Relaxed structures from a DFT study of an adlayer of C6H6 on Ru(10-15)

They can include metastable forms and reference structures, such as a clean host or a free molecule. Learned potentials proposed many of the starting structures, and made any amorphous part.

A slab (C24H24Ru80), relaxed in rev-vdW-DF2 with the first 40 atoms held:
128
Lattice="12.5651 0 0 -1.1695 10.7792 0 0 0 25" pbc="T T F"
Ru 6.883 0.747 6
Ru 6.591 3.442 6
Ru 6.299 6.136 6
Ru 6.006 8.831 6
Ru 0.308 0.034 6.134
Ru 0.016 2.728 6.134
Ru -0.276 5.423 6.134
Ru -0.569 8.118 6.134
Ru 4.544 1.856 6.803
Ru 4.252 4.551 6.803
Ru 3.96 7.246 6.803
Ru 3.667 9.941 6.803
Ru 10.535 1.143 6.937
Ru 10.242 3.838 6.937
Ru 9.95 6.533 6.937
Ru 9.657 9.227 6.937
Ru 2.498 0.271 7.607
Ru 2.205 2.966 7.607
Ru 1.913 5.661 7.607
Ru 1.621 8.355 7.607
Ru 8.196 2.252 7.741
Ru 7.903 4.947 7.741
Ru 7.611 7.642 7.741
Ru 7.318 10.337 7.741
Ru 0.159 1.381 8.411
Ru -0.134 4.075 8.411
Ru -0.426 6.77 8.411
Ru -0.718 9.465 8.411
Ru 6.149 0.667 8.544
Ru 5.857 3.362 8.544
Ru 5.564 6.057 8.544
Ru 5.272 8.752 8.544
Ru 10.385 2.49 9.214
Ru 10.092 5.185 9.214
Ru 9.8 7.88 9.214
Ru 9.508 10.574 9.214
Ru 3.81 1.777 9.348
Ru 3.518 4.471 9.348
Ru 3.225 7.166 9.348
Ru 2.933 9.861 9.348
Ru 8.356 0.92 10.033
Ru 8.072 3.604 10.029
Ru 7.774 6.285 10.028
Ru 7.465 8.989 10.01
Ru 1.771 0.181 10.124
Ru 1.478 2.887 10.113
Ru 1.189 5.589 10.117
Ru 0.89 8.275 10.118
Ru 5.974 1.997 10.781
Ru 5.688 4.72 10.781
Ru 5.415 7.393 10.764
Ru 5.123 10.108 10.756
Ru 11.976 1.307 10.948
Ru 11.4 6.68 10.932
Ru 11.111 9.388 10.931
Ru 11.668 3.995 10.968
Ru 3.926 0.413 11.636
Ru 3.631 3.121 11.587
Ru 3.346 5.827 11.632
Ru 3.048 8.521 11.607
Ru 9.058 7.816 11.702
Ru 8.768 10.475 11.697
Ru 9.322 5.131 11.848
Ru 9.617 2.388 11.854
Ru 1.6 1.555 12.299
Ru 1.309 4.238 12.309
Ru 1.029 6.909 12.313
Ru 7.198 3.494 12.443
Ru 0.719 9.614 12.444
Ru 7.495 0.794 12.457
Ru 6.93 6.218 12.455
Ru 6.724 8.903 12.53
Ru 12.02 2.658 13.134
Ru 11.701 5.364 13.129
Ru 11.26 8.018 13.122
Ru 11.008 10.736 13.137
Ru 5.195 1.953 13.332
Ru 4.935 4.617 13.321
Ru 4.68 7.295 13.27
Ru 4.391 10.065 13.277
C 8.83 3.527 13.969
H 7.735 3.316 14.241
C 9.265 4.891 14.184
C 9.684 2.423 14.294
H 9.216 1.449 14.447
H 8.469 5.606 14.425
C 7.17 8.206 14.636
C 7.084 9.629 14.617
H 2.441 1.952 14.665
H 2.29 4.393 14.701
H 8.164 7.757 14.696
H 1.853 8.252 14.728
C 0.873 8.734 14.702
C 0.797 10.146 14.681
H 8.016 10.195 14.67
C 3.377 2.497 14.813
C 3.283 3.943 14.825
H 1.726 10.707 14.753
C 10.959 2.648 14.943
C 10.536 5.127 14.858
C 0.703 0.03 15.023
C 6.02 7.411 15.05
C -0.293 7.942 15.045
C 5.84 10.283 15.009
C 11.405 4.009 15.137
C 11.008 8.583 15.267
C 10.926 10.026 15.27
H 7.081 0.526 15.372
H 0.762 1.039 15.436
C 4.496 1.847 15.392
C 4.327 4.705 15.41
H -0.109 6.933 15.417
C 4.784 8.059 15.358
C 4.699 9.499 15.366
C 5.692 2.62 15.462
C 5.602 4.075 15.454
H 10.597 6.003 15.507
H 6.226 6.431 15.47
H 11.334 1.874 15.617
H 10.196 8.028 15.745
H 4.417 0.858 15.835
H -0.329 4.17 15.827
H 6.464 4.619 15.85
H 4.143 5.686 15.835
H 10.067 10.483 15.77
H 6.585 2.189 15.919
H 4.019 7.528 15.931
H 3.902 9.941 15.968

A slab (C30H30Ru80), relaxed in rev-vdW-DF2 with the first 40 atoms held:
140
Lattice="12.5651 0 0 -1.1695 10.7792 0 0 0 25" pbc="T T F"
Ru 6.883 0.747 6
Ru 6.591 3.442 6
Ru 6.299 6.136 6
Ru 6.006 8.831 6
Ru 0.308 0.034 6.134
Ru 0.016 2.728 6.134
Ru -0.276 5.423 6.134
Ru -0.569 8.118 6.134
Ru 4.544 1.856 6.803
Ru 4.252 4.551 6.803
Ru 3.96 7.246 6.803
Ru 3.667 9.941 6.803
Ru 10.535 1.143 6.937
Ru 10.242 3.838 6.937
Ru 9.95 6.533 6.937
Ru 9.657 9.227 6.937
Ru 2.498 0.271 7.607
Ru 2.205 2.966 7.607
Ru 1.913 5.661 7.607
Ru 1.621 8.355 7.607
Ru 8.196 2.252 7.741
Ru 7.903 4.947 7.741
Ru 7.611 7.642 7.741
Ru 7.318 10.337 7.741
Ru 0.159 1.381 8.411
Ru -0.134 4.075 8.411
Ru -0.426 6.77 8.411
Ru -0.718 9.465 8.411
Ru 6.149 0.667 8.544
Ru 5.857 3.362 8.544
Ru 5.564 6.057 8.544
Ru 5.272 8.752 8.544
Ru 10.385 2.49 9.214
Ru 10.092 5.185 9.214
Ru 9.8 7.88 9.214
Ru 9.508 10.574 9.214
Ru 3.81 1.777 9.348
Ru 3.518 4.471 9.348
Ru 3.225 7.166 9.348
Ru 2.933 9.861 9.348
Ru 8.352 0.906 10.004
Ru 8.056 3.6 10.004
Ru 7.752 6.29 9.994
Ru 7.456 8.991 9.998
Ru 1.773 0.192 10.115
Ru 1.482 2.893 10.121
Ru 1.17 5.582 10.118
Ru 0.89 8.266 10.123
Ru 5.997 2.018 10.796
Ru 5.699 4.716 10.796
Ru 5.415 7.401 10.755
Ru 5.114 10.089 10.793
Ru 11.961 1.296 10.941
Ru 11.674 3.992 10.934
Ru 11.408 6.7 10.932
Ru 11.092 9.383 10.926
Ru 3.93 0.434 11.639
Ru 3.635 3.111 11.647
Ru 3.336 5.805 11.622
Ru 3.041 8.519 11.625
Ru 9.342 5.13 11.706
Ru 9.051 7.796 11.692
Ru 8.766 10.465 11.71
Ru 9.596 2.409 11.794
Ru 1.573 1.541 12.314
Ru 1.286 4.191 12.32
Ru 0.699 9.661 12.306
Ru 1.03 6.917 12.439
Ru 7.563 0.768 12.51
Ru 7.266 3.56 12.524
Ru 6.969 6.212 12.509
Ru 6.665 8.891 12.508
Ru 11.904 2.621 13.097
Ru 11.563 5.346 13.123
Ru 11.3 8.076 13.133
Ru 11.05 10.756 13.081
Ru 4.944 4.655 13.239
Ru 4.359 9.992 13.234
Ru 5.315 1.936 13.274
Ru 4.566 7.316 13.272
C 9.524 2.363 13.988
C 8.904 1.06 14.265
C 8.647 3.503 14.294
H 9.606 0.233 14.418
H 9.154 4.462 14.423
H 10.531 2.447 14.531
C 7.643 7.615 14.495
H 8.728 7.738 14.487
C 1.175 6.135 14.719
C 7.115 6.309 14.684
C 1.129 7.547 14.681
H 2.061 8.116 14.728
C 6.841 8.778 14.677
C 7.569 0.934 14.752
C 7.32 3.344 14.782
H 2.148 5.635 14.761
H 2.668 0.679 14.898
C 6.69 2.059 14.992
H 7.84 5.577 15.02
C -0.12 8.244 14.993
H 7.39 9.643 15.033
C -0.016 5.364 15.052
C 5.703 6.153 15.062
C 5.433 8.612 15.069
H 2.598 3.131 15.158
H 7.304 0.038 15.293
H 6.871 4.159 15.333
C 11.305 6.046 15.271
C 11.26 7.494 15.282
H -0.038 9.277 15.343
H 0.126 4.352 15.44
C 4.917 7.312 15.382
H 5.376 5.214 15.54
H 4.904 9.459 15.538
C 3.144 1.14 15.77
H 6 1.976 15.842
H 10.485 5.507 15.755
H 10.431 7.984 15.801
C 3.103 2.53 15.92
H 3.999 7.207 15.97
H 2.63 10.043 16.618
C 3.783 0.351 16.731
H 0.319 1.903 16.731
H 11.185 10.256 16.787
C 11.575 0.208 17.014
C 11.874 1.573 16.989
C 3.702 3.13 17.032
H 3.659 4.215 17.158
C 10.883 2.507 17.301
H 11.117 3.575 17.289
H 8.888 9.49 17.378
C 9.12 10.558 17.352
C 9.594 2.079 17.628
C 9.298 0.714 17.656
C 4.392 0.951 17.835
H 8.29 0.381 17.91
H 8.816 2.81 17.857
C 4.352 2.342 17.985
H 4.891 0.337 18.587
H 4.822 2.81 18.853

A slab (C30H30Ru80), relaxed in rev-vdW-DF2 with the first 40 atoms held:
140
Lattice="12.5651 0 0 -1.1695 10.7792 0 0 0 25" pbc="T T F"
Ru 6.883 0.747 6
Ru 6.591 3.442 6
Ru 6.299 6.136 6
Ru 6.006 8.831 6
Ru 0.308 0.034 6.134
Ru 0.016 2.728 6.134
Ru -0.276 5.423 6.134
Ru -0.569 8.118 6.134
Ru 4.544 1.856 6.803
Ru 4.252 4.551 6.803
Ru 3.96 7.246 6.803
Ru 3.667 9.941 6.803
Ru 10.535 1.143 6.937
Ru 10.242 3.838 6.937
Ru 9.95 6.533 6.937
Ru 9.657 9.227 6.937
Ru 2.498 0.271 7.607
Ru 2.205 2.966 7.607
Ru 1.913 5.661 7.607
Ru 1.621 8.355 7.607
Ru 8.196 2.252 7.741
Ru 7.903 4.947 7.741
Ru 7.611 7.642 7.741
Ru 7.318 10.337 7.741
Ru 0.159 1.381 8.411
Ru -0.134 4.075 8.411
Ru -0.426 6.77 8.411
Ru -0.718 9.465 8.411
Ru 6.149 0.667 8.544
Ru 5.857 3.362 8.544
Ru 5.564 6.057 8.544
Ru 5.272 8.752 8.544
Ru 10.385 2.49 9.214
Ru 10.092 5.185 9.214
Ru 9.8 7.88 9.214
Ru 9.508 10.574 9.214
Ru 3.81 1.777 9.348
Ru 3.518 4.471 9.348
Ru 3.225 7.166 9.348
Ru 2.933 9.861 9.348
Ru 8.363 0.91 10.025
Ru 8.061 3.59 10.028
Ru 7.756 6.292 10.02
Ru 7.477 9 10.018
Ru 1.772 0.188 10.115
Ru 1.48 2.892 10.116
Ru 1.179 5.583 10.118
Ru 0.886 8.271 10.118
Ru 5.987 2.027 10.785
Ru 5.704 4.703 10.774
Ru 5.416 7.407 10.763
Ru 5.126 10.086 10.767
Ru 11.687 3.986 10.939
Ru 11.402 6.688 10.93
Ru 11.101 9.395 10.936
Ru 11.959 1.298 10.966
Ru 3.934 0.429 11.608
Ru 3.635 3.117 11.638
Ru 3.334 5.83 11.6
Ru 3.048 8.49 11.621
Ru 9.342 5.117 11.709
Ru 9.055 7.784 11.705
Ru 8.744 10.466 11.844
Ru 9.612 2.429 11.851
Ru 1.608 1.541 12.314
Ru 1.323 4.214 12.311
Ru 0.732 9.645 12.305
Ru 1.015 6.921 12.446
Ru 6.64 8.883 12.442
Ru 7.498 0.816 12.478
Ru 7.206 3.522 12.46
Ru 7.002 6.212 12.558
Ru 12.012 2.674 13.131
Ru 11.576 5.337 13.13
Ru 11.28 8.048 13.12
Ru 11.137 10.744 13.13
Ru 4.363 10.017 13.219
Ru 5.225 1.895 13.31
Ru 4.938 4.584 13.274
Ru 4.667 7.394 13.279
C 9.099 0.999 13.984
C 9.628 2.309 14.248
C 8.718 10.602 14.243
H 7.98 0.895 14.285
H 8.897 3.101 14.44
H 8.17 9.673 14.43
H 3.042 0.981 14.623
C 7.354 5.526 14.699
H 2.218 5.802 14.748
C 1.219 6.237 14.691
C 7.259 6.95 14.684
H 8.188 7.522 14.745
C 1.073 7.643 14.681
H 1.964 8.272 14.748
H 8.354 5.09 14.776
C 10.916 2.451 14.905
C 10.009 10.728 14.899
C 0.081 5.387 15.028
C -0.217 8.245 15.006
H 3.704 10.074 14.977
C 5.106 0.436 15.133
C 11.715 1.269 15.135
C 6.204 4.714 15.09
C 6.007 7.601 15.067
C 3.942 1.294 15.167
C 11.362 5.973 15.272
C 11.213 7.411 15.263
H 0.311 4.389 15.409
C 4.96 5.363 15.368
C 4.864 6.805 15.38
H 6.056 8.63 15.432
H -0.193 9.268 15.386
H 6.39 3.72 15.502
H 11.055 3.309 15.567
H 10.326 9.914 15.556
H -0.001 1.355 15.817
H 10.578 5.384 15.759
H 10.329 7.83 15.754
H 4.178 4.8 15.88
H 4.02 7.262 15.902
C 6.117 0.67 16.137
H 6.995 0.02 16.163
C 3.817 2.28 16.176
H 2.901 2.88 16.196
C 5.966 1.651 17.095
C 4.8 2.458 17.132
H 6.745 1.791 17.847
H 4.686 3.209 17.915
H 4.123 8.868 17.927
H 2.482 10.732 17.859
C 3.056 8.657 18.035
C 2.135 9.706 17.999
C 0.773 9.438 18.147
H 0.052 10.259 18.123
H 3.337 6.524 18.242
C 2.615 7.344 18.213
C 0.331 8.126 18.322
C 1.252 7.077 18.352
H -0.735 7.917 18.427
H 0.904 6.05 18.48

A slab (C30H30Ru80), relaxed in rev-vdW-DF2 with the first 40 atoms held:
140
Lattice="12.5651 0 0 -1.1695 10.7792 0 0 0 25" pbc="T T F"
Ru 6.883 0.747 6
Ru 6.591 3.442 6
Ru 6.299 6.136 6
Ru 6.006 8.831 6
Ru 0.308 0.034 6.134
Ru 0.016 2.728 6.134
Ru -0.276 5.423 6.134
Ru -0.569 8.118 6.134
Ru 4.544 1.856 6.803
Ru 4.252 4.551 6.803
Ru 3.96 7.246 6.803
Ru 3.667 9.941 6.803
Ru 10.535 1.143 6.937
Ru 10.242 3.838 6.937
Ru 9.95 6.533 6.937
Ru 9.657 9.227 6.937
Ru 2.498 0.271 7.607
Ru 2.205 2.966 7.607
Ru 1.913 5.661 7.607
Ru 1.621 8.355 7.607
Ru 8.196 2.252 7.741
Ru 7.903 4.947 7.741
Ru 7.611 7.642 7.741
Ru 7.318 10.337 7.741
Ru 0.159 1.381 8.411
Ru -0.134 4.075 8.411
Ru -0.426 6.77 8.411
Ru -0.718 9.465 8.411
Ru 6.149 0.667 8.544
Ru 5.857 3.362 8.544
Ru 5.564 6.057 8.544
Ru 5.272 8.752 8.544
Ru 10.385 2.49 9.214
Ru 10.092 5.185 9.214
Ru 9.8 7.88 9.214
Ru 9.508 10.574 9.214
Ru 3.81 1.777 9.348
Ru 3.518 4.471 9.348
Ru 3.225 7.166 9.348
Ru 2.933 9.861 9.348
Ru 8.36 0.905 10.031
Ru 8.069 3.593 10.02
Ru 7.765 6.301 10.006
Ru 7.48 9.006 10.028
Ru 1.766 0.183 10.124
Ru 1.469 2.885 10.118
Ru 1.18 5.583 10.12
Ru 0.89 8.275 10.135
Ru 5.995 2.022 10.777
Ru 5.713 4.713 10.774
Ru 5.419 7.404 10.782
Ru 5.106 10.09 10.773
Ru 11.968 1.293 10.94
Ru 11.677 3.994 10.934
Ru 11.379 6.69 10.915
Ru 11.085 9.387 10.931
Ru 3.931 0.425 11.616
Ru 3.624 3.135 11.627
Ru 3.339 5.813 11.608
Ru 3.064 8.516 11.582
Ru 9.331 5.114 11.743
Ru 9.036 7.785 11.76
Ru 9.602 2.425 11.858
Ru 8.72 10.484 11.873
Ru 1.609 1.555 12.327
Ru 1.288 4.215 12.326
Ru 1.037 6.892 12.434
Ru 0.745 9.628 12.444
Ru 7.462 0.818 12.511
Ru 7.213 3.568 12.458
Ru 6.976 6.212 12.465
Ru 6.628 8.861 12.477
Ru 11.999 2.689 13.119
Ru 11.564 5.325 13.067
Ru 11.26 8.023 13.065
Ru 11.091 10.761 13.109
Ru 5.002 4.666 13.203
Ru 4.697 7.309 13.25
Ru 5.228 1.984 13.251
Ru 4.376 9.986 13.255
C 9.052 1.078 13.985
C 8.654 10.659 14.219
H 7.923 0.983 14.304
C 9.605 2.379 14.251
H 8.895 3.197 14.416
C 2.023 6.887 14.486
C 1.634 9.733 14.503
H 8.086 9.749 14.453
C 0.68 7.406 14.611
C 0.483 8.853 14.608
C 3.172 7.761 14.719
C 2.98 9.205 14.736
H 2.166 5.84 14.767
H 1.478 10.764 14.822
C 10.903 2.506 14.898
H 8.849 5.498 14.923
C 9.957 10.774 14.865
C 11.682 1.306 15.116
H 5.286 2.957 15.051
H 9.774 7.764 15.057
H -0.041 6.785 15.16
H -0.368 9.255 15.172
H 2.842 2.61 15.409
H 11.074 3.372 15.544
H 3.882 7.369 15.471
H 3.554 9.749 15.515
H 10.253 9.955 15.529
H -0.032 1.376 15.796
C 4.927 2.196 15.804
C 9.363 5.804 15.842
C 9.896 7.093 15.924
H 7.124 7.402 16.027
C 3.554 2.098 16.065
H 6.327 5.054 16.14
H 6.928 1.695 16.455
C 6.246 7.156 16.627
C 5.859 1.583 16.652
C 5.791 5.835 16.686
H 9.015 3.947 16.891
C 9.458 4.945 16.939
C 10.545 7.515 17.086
C 3.115 1.346 17.156
H 10.962 8.523 17.155
C 5.569 8.158 17.323
H 5.921 9.191 17.262
H 2.046 1.253 17.36
C 4.654 5.519 17.434
H 4.296 4.488 17.474
C 5.413 0.848 17.748
C 4.042 0.722 17.995
C 10.112 5.362 18.1
C 3.972 6.525 18.122
C 4.431 7.844 18.069
C 10.659 6.645 18.172
H 6.133 0.378 18.421
H 3.889 8.63 18.598
H 3.077 6.281 18.698
H 3.694 0.146 18.855
H 10.189 4.689 18.956
H 11.167 6.973 19.082

A slab (C30H30Ru80), relaxed in rev-vdW-DF2 with the first 40 atoms held:
140
Lattice="12.5651 0 0 -1.1695 10.7792 0 0 0 25" pbc="T T F"
Ru 6.883 0.747 6
Ru 6.591 3.442 6
Ru 6.299 6.136 6
Ru 6.006 8.831 6
Ru 0.308 0.034 6.134
Ru 0.016 2.728 6.134
Ru -0.276 5.423 6.134
Ru -0.569 8.118 6.134
Ru 4.544 1.856 6.803
Ru 4.252 4.551 6.803
Ru 3.96 7.246 6.803
Ru 3.667 9.941 6.803
Ru 10.535 1.143 6.937
Ru 10.242 3.838 6.937
Ru 9.95 6.533 6.937
Ru 9.657 9.227 6.937
Ru 2.498 0.271 7.607
Ru 2.205 2.966 7.607
Ru 1.913 5.661 7.607
Ru 1.621 8.355 7.607
Ru 8.196 2.252 7.741
Ru 7.903 4.947 7.741
Ru 7.611 7.642 7.741
Ru 7.318 10.337 7.741
Ru 0.159 1.381 8.411
Ru -0.134 4.075 8.411
Ru -0.426 6.77 8.411
Ru -0.718 9.465 8.411
Ru 6.149 0.667 8.544
Ru 5.857 3.362 8.544
Ru 5.564 6.057 8.544
Ru 5.272 8.752 8.544
Ru 10.385 2.49 9.214
Ru 10.092 5.185 9.214
Ru 9.8 7.88 9.214
Ru 9.508 10.574 9.214
Ru 3.81 1.777 9.348
Ru 3.518 4.471 9.348
Ru 3.225 7.166 9.348
Ru 2.933 9.861 9.348
Ru 8.352 0.906 10.004
Ru 8.056 3.6 10.004
Ru 7.752 6.29 9.994
Ru 7.456 8.991 9.998
Ru 1.773 0.192 10.115
Ru 1.482 2.893 10.121
Ru 1.17 5.582 10.118
Ru 0.89 8.266 10.123
Ru 5.997 2.018 10.795
Ru 5.699 4.715 10.797
Ru 5.416 7.4 10.755
Ru 5.114 10.089 10.793
Ru 11.961 1.296 10.941
Ru 11.674 3.992 10.934
Ru 11.408 6.7 10.932
Ru 11.092 9.382 10.927
Ru 3.93 0.434 11.639
Ru 3.635 3.112 11.647
Ru 3.336 5.804 11.621
Ru 3.041 8.518 11.625
Ru 9.342 5.13 11.706
Ru 9.051 7.796 11.693
Ru 8.766 10.464 11.71
Ru 9.595 2.409 11.794
Ru 1.573 1.54 12.314
Ru 1.285 4.191 12.32
Ru 0.699 9.661 12.307
Ru 1.03 6.917 12.44
Ru 7.564 0.767 12.51
Ru 7.266 3.559 12.525
Ru 6.971 6.212 12.51
Ru 6.664 8.891 12.507
Ru 11.904 2.621 13.097
Ru 11.562 5.345 13.122
Ru 11.301 8.076 13.134
Ru 11.051 10.756 13.082
Ru 4.945 4.655 13.24
Ru 4.359 9.992 13.233
Ru 5.315 1.935 13.274
Ru 4.566 7.316 13.272
C 9.523 2.362 13.988
C 8.905 1.058 14.265
C 8.645 3.501 14.295
H 9.609 0.232 14.417
H 9.151 4.46 14.424
H 10.531 2.448 14.529
C 7.643 7.608 14.495
H 8.728 7.729 14.487
C 1.179 6.136 14.717
C 7.113 6.304 14.687
C 1.127 7.548 14.683
H 2.057 8.12 14.732
C 6.843 8.773 14.675
C 7.571 0.93 14.752
C 7.318 3.34 14.783
H 2.153 5.639 14.758
H 2.715 0.559 14.937
C 6.69 2.053 14.992
C -0.009 5.36 15.048
H 7.836 5.57 15.022
C -0.125 8.24 14.997
H 7.394 9.637 15.031
H 2.555 3.014 15.107
C 5.7 6.149 15.063
C 5.435 8.608 15.068
H 7.308 0.033 15.293
H 6.867 4.152 15.335
C 11.309 6.035 15.27
C 11.258 7.484 15.282
H 0.138 4.346 15.433
C 4.917 7.309 15.382
H -0.047 9.271 15.352
H 5.373 5.212 15.544
H 4.907 9.457 15.535
C 3.165 1.066 15.797
H 5.999 1.969 15.841
H 10.493 5.493 15.755
H 10.426 7.968 15.801
C 3.075 2.459 15.894
H 3.998 7.208 15.969
H 0.328 1.763 16.718
H 2.706 10.025 16.722
C 3.821 0.337 16.793
H 11.088 10.144 16.83
C 11.512 0.134 17.041
C 11.871 1.483 16.984
C 3.642 3.119 16.988
H 3.56 4.206 17.073
H 11.202 3.522 17.239
C 10.922 2.466 17.275
H 8.762 9.492 17.437
C 9.04 10.548 17.388
C 9.616 2.102 17.612
C 9.261 0.754 17.671
H 8.871 2.872 17.825
H 8.238 0.471 17.933
C 4.397 0.998 17.878
C 4.309 2.391 17.976
H 4.91 0.43 18.657
H 4.754 2.906 18.829

A slab (C30H30Ru80), relaxed in rev-vdW-DF2 with the first 40 atoms held:
140
Lattice="12.5651 0 0 -1.1695 10.7792 0 0 0 25" pbc="T T F"
Ru 6.883 0.747 6
Ru 6.591 3.442 6
Ru 6.299 6.136 6
Ru 6.006 8.831 6
Ru 0.308 0.034 6.134
Ru 0.016 2.728 6.134
Ru -0.276 5.423 6.134
Ru -0.569 8.118 6.134
Ru 4.544 1.856 6.803
Ru 4.252 4.551 6.803
Ru 3.96 7.246 6.803
Ru 3.667 9.941 6.803
Ru 10.535 1.143 6.937
Ru 10.242 3.838 6.937
Ru 9.95 6.533 6.937
Ru 9.657 9.227 6.937
Ru 2.498 0.271 7.607
Ru 2.205 2.966 7.607
Ru 1.913 5.661 7.607
Ru 1.621 8.355 7.607
Ru 8.196 2.252 7.741
Ru 7.903 4.947 7.741
Ru 7.611 7.642 7.741
Ru 7.318 10.337 7.741
Ru 0.159 1.381 8.411
Ru -0.134 4.075 8.411
Ru -0.426 6.77 8.411
Ru -0.718 9.465 8.411
Ru 6.149 0.667 8.544
Ru 5.857 3.362 8.544
Ru 5.564 6.057 8.544
Ru 5.272 8.752 8.544
Ru 10.385 2.49 9.214
Ru 10.092 5.185 9.214
Ru 9.8 7.88 9.214
Ru 9.508 10.574 9.214
Ru 3.81 1.777 9.348
Ru 3.518 4.471 9.348
Ru 3.225 7.166 9.348
Ru 2.933 9.861 9.348
Ru 8.358 0.905 10.023
Ru 8.068 3.595 10.016
Ru 7.757 6.296 10.009
Ru 7.483 9.002 10.021
Ru 1.76 0.189 10.117
Ru 1.47 2.887 10.12
Ru 1.181 5.582 10.121
Ru 0.888 8.275 10.121
Ru 5.993 2.021 10.774
Ru 5.709 4.714 10.791
Ru 5.413 7.401 10.787
Ru 5.106 10.091 10.775
Ru 11.963 1.294 10.942
Ru 11.674 3.993 10.948
Ru 11.383 6.678 10.92
Ru 11.094 9.393 10.935
Ru 3.922 0.416 11.616
Ru 3.623 3.129 11.632
Ru 3.334 5.817 11.624
Ru 3.068 8.514 11.592
Ru 9.339 5.114 11.737
Ru 9.61 2.425 11.848
Ru 9.031 7.777 11.77
Ru 8.742 10.483 11.857
Ru 1.608 1.552 12.324
Ru 1.293 4.226 12.326
Ru 1.019 6.908 12.369
Ru 0.746 9.638 12.386
Ru 7.455 0.803 12.523
Ru 7.207 3.553 12.465
Ru 6.934 6.224 12.481
Ru 6.669 8.857 12.466
Ru 12.004 2.687 13.127
Ru 11.562 5.332 13.094
Ru 11.206 8.019 13.063
Ru 11.102 10.751 13.12
Ru 5.262 1.96 13.197
Ru 5 4.624 13.232
Ru 4.684 7.313 13.275
Ru 4.377 10.008 13.281
C 9.088 1.018 13.952
C 9.621 2.333 14.223
C 8.71 10.614 14.209
H 7.967 0.905 14.308
H 8.896 3.133 14.414
C 0.883 8.306 14.442
H 8.156 9.691 14.425
C 1.703 7.117 14.479
C 1.449 9.633 14.508
C 3.135 7.256 14.79
C 2.881 9.777 14.826
C 10.904 2.475 14.899
H 1.233 6.226 14.912
H -0.151 8.203 14.851
H 0.807 10.404 14.95
C 9.995 10.746 14.888
C 3.688 8.581 15.033
C 11.695 1.288 15.14
H 10.218 7.27 15.142
H 2.986 2.885 15.181
H 8.126 5.962 15.182
H 3.53 6.451 15.42
H 11.044 3.346 15.547
H 10.317 9.918 15.533
H 3.11 10.623 15.488
H 5.342 3.473 15.731
H -0.023 1.374 15.826
H 4.504 8.656 15.757
C 8.92 5.726 15.899
C 10.119 6.443 15.866
C 3.197 3.608 15.975
C 4.52 3.956 16.275
H 1.112 3.947 16.42
C 2.145 4.206 16.673
H -0.474 6.702 16.726
C 8.754 4.707 16.836
C 11.155 6.138 16.756
H 9.261 0.948 16.881
H 7.821 4.14 16.859
C 8.403 0.359 17.214
H 7.045 2.041 17.189
C 4.789 4.904 17.268
H 8.34 9.281 17.303
C 7.162 0.973 17.391
H 5.82 5.188 17.491
C 7.374 9.769 17.454
C 9.782 4.4 17.734
C 2.415 5.143 17.673
C 10.982 5.113 17.691
C 6.064 0.227 17.825
C 6.278 9.021 17.886
H 5.096 0.714 17.966
C 3.736 5.492 17.97
H 6.39 7.949 18.07
C 5.04 9.64 18.078
H 1.595 5.615 18.218
H 11.784 4.869 18.391
H 4.182 9.054 18.414
H 9.648 3.597 18.461
H 3.943 6.23 18.749
